Relaxed crystal structures

AgCrS2 (R3m), relaxed in r2SCAN:
{"group": "R3m", "cell": {"a": 3.528, "c": 20.384}, "sites": [["Cr", "3a", 0, 0, 0], ["Ag", "3a", 0, 0, 0.1537], ["S", "3a", 0, 0, 0.272], ["S", "3a", 0, 0, 0.733]]}

Ag2HgGeSeS3 (Cm), relaxed in HSEsol:
{"group": "Cm", "cell": {"a": 8.019, "b": 7.892, "c": 7.065, "beta": 124.12}, "sites": [["Ag", "4b", 0, 0.2309, 0], ["Hg", "2a", 0.4833, 0, 0.4885], ["Ge", "2a", 0.9791, 0, 0.4825], ["Se", "2a", 0.333, 0, 0.7353], ["S", "2a", 0.8679, 0, 0.7078], ["S", "4b", 0.3725, 0.2752, 0.2531]]}
